Relaxed structures: Pm-3m NbIr3(100) on F-43m CuI(100)

5 cells of NbIr3(100) on 4 of CuI(100), with [02-1] along [01-1]; the film is strained by −2.6% and −2.6% in the plane and +2.0% along its normal. The learned potential PET-MAD placed the film on the substrate, for up to three pairs of terminations. DFT then relaxed up to 6 Å on each side of the interface, with the rest of the substrate held and the rest of the film rigid, and the same atoms of each slab alone.

The interface (28 Cu, 28 I, 45 Ir and 15 Nb atoms), relaxed in r2SCAN+rVV10:
116
Lattice="0 8.4643 0 -8.4643 0 0 0 0 46.08" pbc="T T F"
I -0.016 2.108 6.889
I -4.248 6.34 6.889
Cu -0.004 0.801 8.992
Cu -0.004 3.424 8.987
Cu -4.236 5.033 8.992
Cu -4.236 7.657 8.987
I -6.351 0.002 10.209
I -6.354 4.23 10.209
I -2.119 4.234 10.209
I -2.121 8.462 10.209
Cu -6.338 2.115 11.715
Cu -2.122 2.115 11.711
Cu -6.355 6.347 11.711
Cu -2.106 6.347 11.715
I -4.232 2.116 13.215
I 0 2.116 13.215
I -4.232 6.348 13.215
I 0 6.348 13.215
Cu -4.232 0 14.711
Cu 0 0 14.711
Cu -4.232 4.232 14.711
Cu 0 4.232 14.711
I -6.348 0 16.207
I -2.116 0 16.207
I -6.348 4.232 16.207
I -2.116 4.232 16.207
Cu -6.348 2.116 17.703
Cu -2.116 2.116 17.703
Cu -6.348 6.348 17.703
Cu -2.116 6.348 17.703
I -4.232 2.116 19.2
I 0 2.116 19.2
I -4.232 6.348 19.2
I 0 6.348 19.2
Cu -4.232 0 20.696
Cu 0 0 20.696
Cu -4.232 4.232 20.696
Cu 0 4.232 20.696
I -6.348 0 22.192
I -2.116 0 22.192
I -6.348 4.232 22.192
I -2.116 4.232 22.192
Cu -6.39 2.122 23.656
Cu -2.057 2.135 23.72
Cu -6.268 6.37 23.724
Cu -2.052 6.356 23.657
I -4.283 2.069 25.118
I -8.419 1.941 25.205
I -8.451 6.186 25.161
I -4.118 6.283 25.18
Cu -7.778 3.203 27.444
I -2.133 3.999 27.354
Cu -3.452 7.531 27.414
I -6.241 8.217 27.378
Cu -5.253 2.531 27.493
Cu -1.057 6.82 27.473
Nb -4.378 0.734 29.449
Ir -6.981 1.599 29.363
Nb -1.086 2.296 29.418
Ir -3.645 3.266 29.419
Nb -6.154 4.184 29.374
Ir -0.214 4.946 29.381
Nb -2.809 5.841 29.43
Ir -5.309 6.651 29.436
Ir -1.936 8.32 29.367
Nb -7.915 7.471 29.476
Ir -0.225 0.71 31.345
Ir -2.76 1.57 31.349
Ir -5.305 2.427 31.339
Ir -7.851 3.246 31.301
Ir -1.923 4.095 31.346
Ir -7.022 5.802 31.337
Ir -4.463 4.972 31.354
Ir -1.107 6.624 31.365
Ir -3.628 7.506 31.38
Ir -6.157 8.363 31.354
Ir -7.007 1.572 33.35
Ir -0.234 4.95 33.349
Nb -4.474 0.73 33.395
Nb -1.072 2.419 33.397
Ir -3.62 3.26 33.352
Nb -6.163 4.104 33.395
Nb -2.777 5.792 33.396
Ir -5.317 6.647 33.353
Nb -7.851 7.49 33.395
Ir -1.926 8.339 33.353
Ir -0.235 0.721 35.336
Ir -2.775 1.569 35.335
Ir -5.313 2.414 35.336
Ir -7.853 3.261 35.335
Ir -1.928 4.107 35.336
Ir -4.468 4.954 35.335
Ir -7.006 5.8 35.336
Ir -1.082 6.647 35.335
Ir -3.62 7.493 35.336
Ir -6.16 8.34 35.335
Ir -7.007 1.567 37.334
Ir -3.621 3.26 37.334
Ir -0.235 4.953 37.334
Ir -5.314 6.646 37.334
Ir -1.928 8.339 37.334
Nb -4.467 0.721 37.378
Nb -1.081 2.414 37.378
Nb -6.16 4.107 37.378
Nb -2.774 5.8 37.378
Nb -7.853 7.492 37.378
Ir -0.232 0.72 39.219
Ir -2.773 1.567 39.218
Ir -5.311 2.413 39.219
Ir -7.851 3.26 39.218
Ir -1.925 4.106 39.219
Ir -4.465 4.953 39.218
Ir -7.003 5.799 39.219
Ir -1.08 6.646 39.218
Ir -3.618 7.492 39.219
Ir -6.158 8.338 39.218

The strained slab of Pm-3m NbIr3(100) alone (45 Ir and 15 Nb atoms), relaxed in r2SCAN+rVV10:
60
Lattice="0 8.4643 0 -8.4643 0 0 0 0 23.04" pbc="T T F"
Nb -4.453 0.736 6.555
Nb -1.067 2.429 6.555
Nb -6.146 4.122 6.555
Nb -2.76 5.814 6.555
Nb -7.839 7.507 6.555
Ir -6.993 1.582 6.671
Ir -3.607 3.275 6.671
Ir -0.221 4.968 6.671
Ir -5.3 6.66 6.671
Ir -1.914 8.353 6.671
Ir -0.221 0.735 8.583
Ir -2.76 1.582 8.583
Ir -5.3 2.428 8.583
Ir -7.839 3.275 8.583
Ir -1.914 4.121 8.583
Ir -4.453 4.968 8.583
Ir -6.992 5.814 8.583
Ir -1.068 6.661 8.583
Ir -3.607 7.507 8.583
Ir -6.146 8.353 8.583
Nb -4.453 0.736 10.576
Ir -6.992 1.582 10.566
Nb -1.068 2.428 10.576
Ir -3.607 3.275 10.566
Nb -6.146 4.121 10.576
Ir -0.221 4.968 10.566
Nb -2.76 5.814 10.576
Ir -5.3 6.661 10.566
Nb -7.839 7.507 10.576
Ir -1.914 8.353 10.566
Ir -0.221 0.735 12.545
Ir -2.761 1.583 12.543
Ir -5.3 2.428 12.545
Ir -7.839 3.275 12.543
Ir -1.914 4.121 12.545
Ir -4.454 4.968 12.543
Ir -6.992 5.814 12.545
Ir -1.068 6.661 12.543
Ir -3.607 7.507 12.545
Ir -6.147 8.354 12.543
Ir -6.993 1.581 14.543
Ir -3.607 3.274 14.543
Ir -0.222 4.967 14.543
Ir -5.3 6.66 14.543
Ir -1.914 8.353 14.543
Nb -4.453 0.735 14.586
Nb -1.068 2.428 14.586
Nb -6.146 4.121 14.586
Nb -2.76 5.814 14.586
Nb -7.839 7.506 14.586
Ir -0.218 0.734 16.427
Ir -2.759 1.581 16.427
Ir -5.297 2.427 16.427
Ir -7.837 3.274 16.427
Ir -1.911 4.12 16.427
Ir -4.452 4.967 16.427
Ir -6.99 5.813 16.427
Ir -1.066 6.66 16.427
Ir -3.604 7.506 16.427
Ir -6.144 8.352 16.427

The interface (28 Cu, 28 I, 45 Ir and 15 Nb atoms), relaxed in r2SCAN+rVV10:
116
Lattice="0 8.4643 0 -8.4643 0 0 0 0 46.08" pbc="T T F"
I -0.016 2.108 6.937
I -4.248 6.34 6.937
Cu -0.004 0.801 9.04
Cu -0.004 3.424 9.035
Cu -4.236 5.033 9.04
Cu -4.236 7.657 9.035
I -6.351 0.002 10.257
I -6.354 4.23 10.257
I -2.119 4.234 10.257
I -2.121 8.462 10.257
Cu -6.338 2.115 11.763
Cu -2.122 2.115 11.759
Cu -6.355 6.347 11.759
Cu -2.106 6.347 11.763
I -4.232 2.116 13.263
I 0 2.116 13.263
I -4.232 6.348 13.263
I 0 6.348 13.263
Cu -4.232 0 14.759
Cu 0 0 14.759
Cu -4.232 4.232 14.759
Cu 0 4.232 14.759
I -6.348 0 16.255
I -2.116 0 16.255
I -6.348 4.232 16.255
I -2.116 4.232 16.255
Cu -6.348 2.116 17.752
Cu -2.116 2.116 17.752
Cu -6.348 6.348 17.752
Cu -2.116 6.348 17.752
I -4.232 2.116 19.248
I 0 2.116 19.248
I -4.232 6.348 19.248
I 0 6.348 19.248
Cu -4.232 0 20.744
Cu 0 0 20.744
Cu -4.232 4.232 20.744
Cu 0 4.232 20.744
I -6.348 0 22.24
I -2.116 0 22.24
I -6.348 4.232 22.24
I -2.116 4.232 22.24
Cu -6.221 2.114 23.717
Cu -6.479 6.35 23.717
Cu -1.958 2.129 23.761
Cu -2.277 6.335 23.762
I -4.089 1.837 25.17
I -8.27 2.185 25.219
I -4.43 6.283 25.218
I -0.146 6.629 25.171
I -2.121 4.234 27.008
I -6.352 0.003 27.499
Cu -8 3.405 27.541
Cu -4.705 5.067 27.542
Cu -2.981 1.647 27.558
Cu -1.26 6.824 27.557
Ir -2.12 0.004 29.347
Ir -6.353 4.236 29.345
Ir -4.628 0.852 29.375
Ir -7.203 1.733 29.37
Ir -1.295 2.536 29.389
Ir -3.822 3.409 29.393
Ir -0.418 5.064 29.393
Ir -2.945 5.936 29.39
Ir -5.501 6.738 29.37
Ir -8.077 7.62 29.375
Nb -0.439 0.854 31.194
Nb -5.504 2.555 31.195
Nb -7.2 5.917 31.195
Nb -3.801 7.618 31.195
Ir -6.352 0.004 31.314
Ir -2.979 1.697 31.33
Ir -8.046 3.377 31.33
Nb -2.12 4.236 31.259
Ir -4.659 5.095 31.33
Ir -1.261 6.775 31.33
Ir -2.12 0.004 33.291
Ir -4.662 0.854 33.288
Ir -7.203 1.694 33.288
Ir -1.272 2.543 33.296
Ir -3.813 3.388 33.296
Ir -6.352 4.236 33.29
Ir -0.427 5.084 33.296
Ir -2.968 5.928 33.297
Ir -5.502 6.778 33.288
Ir -8.043 7.617 33.288
Nb -0.426 0.851 35.234
Nb -5.505 2.544 35.234
Nb -2.119 4.237 35.234
Nb -7.197 5.93 35.234
Nb -3.812 7.622 35.234
Ir -6.354 0.003 35.273
Ir -2.968 1.696 35.273
Ir -8.046 3.389 35.273
Ir -4.661 5.082 35.273
Ir -1.275 6.775 35.273
Ir -2.12 0.003 37.255
Ir -4.659 0.848 37.257
Ir -7.199 1.696 37.255
Ir -1.273 2.541 37.257
Ir -3.813 3.389 37.255
Ir -6.351 4.234 37.257
Ir -0.427 5.082 37.255
Ir -2.966 5.927 37.257
Ir -5.506 6.774 37.255
Ir -8.044 7.619 37.257
Ir -6.35 0.003 39.175
Nb -0.425 0.85 39.235
Ir -2.965 1.696 39.175
Nb -5.503 2.543 39.235
Ir -8.043 3.389 39.175
Nb -2.118 4.236 39.235
Ir -4.657 5.082 39.175
Nb -7.196 5.929 39.235
Ir -1.272 6.775 39.175
Nb -3.81 7.621 39.235

The strained slab of Pm-3m NbIr3(100) alone (45 Ir and 15 Nb atoms), relaxed in r2SCAN+rVV10:
60
Lattice="0 8.4643 0 -8.4643 0 0 0 0 23.04" pbc="T T F"
Ir -2.12 0.005 6.595
Ir -4.659 0.851 6.594
Ir -7.199 1.698 6.595
Ir -1.273 2.544 6.594
Ir -3.813 3.39 6.594
Ir -6.352 4.237 6.594
Ir -0.427 5.083 6.594
Ir -2.966 5.93 6.594
Ir -5.506 6.776 6.595
Ir -8.045 7.622 6.594
Nb -0.427 0.851 8.397
Nb -5.506 2.544 8.397
Nb -2.12 4.237 8.397
Nb -7.198 5.93 8.397
Nb -3.813 7.622 8.397
Ir -6.352 0.005 8.522
Ir -2.966 1.698 8.522
Ir -8.045 3.39 8.522
Ir -4.659 5.083 8.522
Ir -1.274 6.776 8.522
Ir -2.12 0.005 10.48
Ir -4.659 0.851 10.48
Ir -7.199 1.698 10.48
Ir -1.274 2.544 10.48
Ir -3.813 3.39 10.48
Ir -6.352 4.237 10.48
Ir -0.427 5.083 10.48
Ir -2.966 5.929 10.48
Ir -5.506 6.776 10.48
Ir -8.045 7.622 10.48
Nb -0.426 0.852 12.429
Nb -5.504 2.545 12.429
Nb -2.119 4.238 12.429
Nb -7.197 5.93 12.429
Nb -3.812 7.623 12.429
Ir -6.354 0.004 12.468
Ir -2.968 1.697 12.468
Ir -8.046 3.39 12.468
Ir -4.661 5.083 12.468
Ir -1.275 6.775 12.468
Ir -2.12 0.004 14.45
Ir -4.659 0.849 14.452
Ir -7.199 1.697 14.45
Ir -1.273 2.542 14.452
Ir -3.813 3.389 14.45
Ir -6.351 4.234 14.452
Ir -0.427 5.082 14.45
Ir -2.966 5.927 14.452
Ir -5.506 6.775 14.45
Ir -8.044 7.62 14.452
Ir -6.35 0.004 16.37
Nb -0.424 0.851 16.43
Ir -2.964 1.697 16.37
Nb -5.503 2.544 16.43
Ir -8.043 3.39 16.37
Nb -2.117 4.237 16.43
Ir -4.657 5.082 16.37
Nb -7.196 5.929 16.43
Ir -1.272 6.775 16.37
Nb -3.81 7.622 16.43

The interface (28 Cu, 28 I, 45 Ir and 15 Nb atoms), relaxed in r2SCAN+rVV10:
116
Lattice="0 8.4643 0 -8.4643 0 0 0 0 44.8" pbc="T T F"
I -0.122 2.044 7.199
I -4.119 2.051 7.211
I -8.351 6.283 7.211
I -4.354 6.276 7.199
Cu -6.356 2.864 8.01
Cu -2.124 7.096 8.01
Cu -8.445 4.154 8.694
Cu -4.258 4.161 8.7
Cu -4.213 8.387 8.694
Cu -0.026 8.394 8.7
I -2.119 4.219 10.299
I -6.351 8.451 10.299
I -6.352 4.225 10.355
I -2.12 8.457 10.355
Cu -6.348 2.116 11.824
Cu -2.116 2.116 11.824
Cu -6.348 6.348 11.824
Cu -2.116 6.348 11.824
I -4.232 2.116 13.32
I 0 2.116 13.32
I -4.232 6.348 13.32
I 0 6.348 13.32
Cu -4.232 0 14.816
Cu 0 0 14.816
Cu -4.232 4.232 14.816
Cu 0 4.232 14.816
I -6.348 0 16.312
I -2.116 0 16.312
I -6.348 4.232 16.312
I -2.116 4.232 16.312
Cu -6.348 2.116 17.809
Cu -2.116 2.116 17.809
Cu -6.348 6.348 17.809
Cu -2.116 6.348 17.809
I -4.232 2.116 19.305
I 0 2.116 19.305
I -4.232 6.348 19.305
I 0 6.348 19.305
Cu -4.232 0 20.801
Cu 0 0 20.801
Cu -4.232 4.232 20.801
Cu 0 4.232 20.801
I -2.127 8.375 22.246
I -6.364 0.032 22.311
I -6.366 4.148 22.319
I -2.117 4.348 22.268
Cu -2.254 2.131 23.479
Cu -6.452 6.316 23.725
Cu -2.095 6.379 23.951
Cu -6.412 2.043 24.134
I -0.304 1.814 25.113
I -4.118 2.288 25.212
I -4.329 6.4 25.198
I -8.435 6.325 25.388
Cu -5.619 0.203 26.138
Cu -7.198 3.525 26.162
Ir -3.913 0.989 27.941
Ir -0.564 2.625 27.906
Ir -5.598 4.34 27.939
Ir -8.156 5.186 27.885
Ir -4.763 6.887 27.894
Ir -7.326 7.76 27.901
Ir -1.406 0.121 27.969
Ir -6.466 1.812 27.952
Ir -3.092 3.508 27.953
Ir -2.242 6.043 27.955
Nb -1.39 4.344 29.742
Nb -6.475 6.044 29.732
Nb -8.162 0.968 29.773
Nb -4.781 2.654 29.791
Nb -3.092 7.743 29.762
Ir -5.625 0.096 29.86
Ir -2.235 1.814 29.889
Ir -7.331 3.521 29.86
Ir -3.925 5.2 29.874
Ir -0.551 6.89 29.865
Ir -1.396 0.118 31.832
Ir -3.938 0.959 31.831
Ir -6.472 1.81 31.823
Ir -0.542 2.663 31.836
Ir -3.083 3.506 31.833
Ir -5.631 4.351 31.824
Ir -8.163 5.203 31.84
Ir -2.238 6.043 31.849
Ir -4.783 6.885 31.838
Ir -7.318 7.738 31.826
Ir -5.627 0.118 33.819
Nb -8.164 0.966 33.779
Ir -2.241 1.811 33.819
Nb -4.778 2.659 33.779
Ir -7.32 3.504 33.819
Nb -1.392 4.352 33.779
Ir -3.934 5.197 33.819
Nb -6.471 6.045 33.779
Ir -0.548 6.89 33.819
Nb -3.085 7.738 33.779
Ir -1.393 0.118 35.801
Ir -3.932 0.963 35.802
Ir -6.472 1.811 35.801
Ir -0.546 2.656 35.802
Ir -3.086 3.504 35.801
Ir -5.625 4.349 35.802
Ir -8.165 5.197 35.801
Ir -2.239 6.042 35.802
Ir -4.779 6.89 35.801
Ir -7.318 7.735 35.802
Ir -5.623 0.118 37.72
Ir -2.238 1.811 37.72
Ir -7.316 3.504 37.72
Ir -3.931 5.197 37.72
Ir -0.545 6.89 37.72
Nb -8.162 0.965 37.78
Nb -4.777 2.658 37.78
Nb -1.391 4.351 37.78
Nb -6.469 6.044 37.78
Nb -3.084 7.737 37.78
